Relaxed surfaces of CoGaMn (P3m1)

Miller indices refer to the conventional cell with roughly a = 4.1 Å, c = 5.0 Å. A slab's termination, or an adsorbate's site, needn't be the most stable one. Unless it was free, the lattice is the bulk crystal's, which may come from another functional.

A (01-12) slab (10 Co, 10 Ga and 10 Mn atoms, net moment 10 μB), relaxed in r2SCAN with the first 6 atoms held:
30
Lattice="4.1043 0 0 0 8.7317 0 0 0 22.6147" pbc="T T F"
Mn 2.052 1.39 11.347
Mn 0 2.875 11.306
Ga 2.052 4.351 11.276
Co 0 5.774 11.321
Ga 2.052 7.267 11.268
Co 0 8.704 11.294
Mn 0 5.779 6.904
Ga 2.052 1.556 7.023
Ga 2.052 7.289 7.094
Co 0 0.017 7.242
Co 0 2.855 7.239
Mn 2.052 4.283 7.264
Ga 0 4.42 9.147
Ga 0 1.464 9.243
Co 2.052 5.819 9.239
Mn 0 7.202 9.227
Mn 2.052 8.725 9.208
Co 2.052 2.9 9.303
Ga 0 1.386 13.338
Co 2.052 2.84 13.353
Mn 0 4.258 13.385
Mn 2.052 5.746 13.405
Ga 0 7.263 13.396
Co 2.052 8.668 13.362
Co 0 2.814 15.318
Co 0 5.664 15.375
Ga 2.052 4.251 15.543
Mn 2.052 7.17 15.474
Ga 2.052 1.491 15.575
Mn 0 8.684 15.617

A (11-20) slab (12 Co, 12 Ga and 12 Mn atoms, net moment 13.5 μB), relaxed in r2SCAN:
36
Lattice="5.0701 0 0 0 7.1089 0 0 0 24.5408" pbc="T T F"
Ga 4.294 2.241 6.935
Mn 3.442 4.697 6.959
Mn 2.438 0.02 7.07
Co 1.742 2.437 7.141
Ga 0.904 4.781 7.131
Co 5.007 7.061 7.221
Ga 0.892 1.226 9.18
Mn 3.387 1.196 9.159
Co 5.048 3.542 9.204
Mn 2.482 3.583 9.166
Ga 4.214 5.871 9.188
Co 1.68 5.952 9.204
Mn 2.47 0.01 11.242
Co 5.041 0.004 11.235
Co 1.703 2.386 11.241
Ga 4.255 2.375 11.244
Ga 0.876 4.747 11.247
Mn 3.364 4.74 11.255
Ga 0.876 1.193 13.294
Mn 3.364 1.186 13.286
Mn 2.47 3.565 13.298
Co 5.041 3.558 13.306
Co 1.703 5.94 13.3
Ga 4.255 5.929 13.297
Co 1.68 2.398 15.337
Co 5.048 7.097 15.337
Mn 2.482 0.028 15.375
Ga 4.214 2.316 15.353
Ga 0.892 4.78 15.361
Mn 3.387 4.75 15.382
Co 5.007 3.507 17.32
Ga 0.904 1.227 17.409
Co 1.742 5.991 17.4
Mn 2.438 3.575 17.471
Mn 3.442 1.143 17.581
Ga 4.294 5.796 17.606

A (0001) slab (6 Co, 6 Ga and 6 Mn atoms, net moment 5.5 μB), relaxed in r2SCAN with the first 6 atoms held:
18
Lattice="4.1043 0 0 -2.0522 3.5545 0 0 0 28.5801" pbc="T T F"
Ga 0 2.37 12.21
Co 2.052 1.185 13.023
Mn 0 0 13.803
Mn 0 2.37 14.699
Ga 2.052 1.185 15.579
Co 0 0 16.37
Ga 0 2.37 7.169
Co 2.052 1.185 8.085
Mn 0 0 8.526
Mn 0 2.37 9.639
Ga 2.052 1.185 10.544
Co 0 0 11.267
Ga 0 2.37 17.311
Co 2.052 1.185 18.116
Mn 0 0 18.842
Mn 0 2.37 19.879
Ga 2.052 1.185 20.775
Co 0 0 21.277

A (01-11) slab (8 Co, 8 Ga and 8 Mn atoms, net moment 8.6 μB), relaxed in r2SCAN with the first 10 atoms held:
24
Lattice="4.1043 0 0 -2.0522 6.1919 0 0 0 25.4659" pbc="T T F"
Ga 0 0.694 10.515
Co 2.052 2.022 11.031
Ga 0 3.447 11.479
Co 2.052 4.792 11.983
Mn 0 6.111 12.505
Mn 0 1.333 12.961
Ga 2.052 2.734 13.425
Co 0 4.062 13.942
Ga 2.052 5.487 14.39
Co 2.052 0.641 14.893
Mn 2.052 3.566 7.132
Ga 0 4.974 7.534
Co 2.052 6.171 8.213
Ga 2.052 1.413 8.511
Co 0 2.709 8.989
Mn 2.052 4.04 9.588
Mn 0 5.492 10.05
Mn 0 1.963 15.362
Mn 2.052 3.382 15.907
Ga 0 4.809 16.636
Co 2.052 6.135 16.737
Ga 2.052 1.196 17.411
Co 0 2.538 17.688
Mn 2.052 4.002 18.305
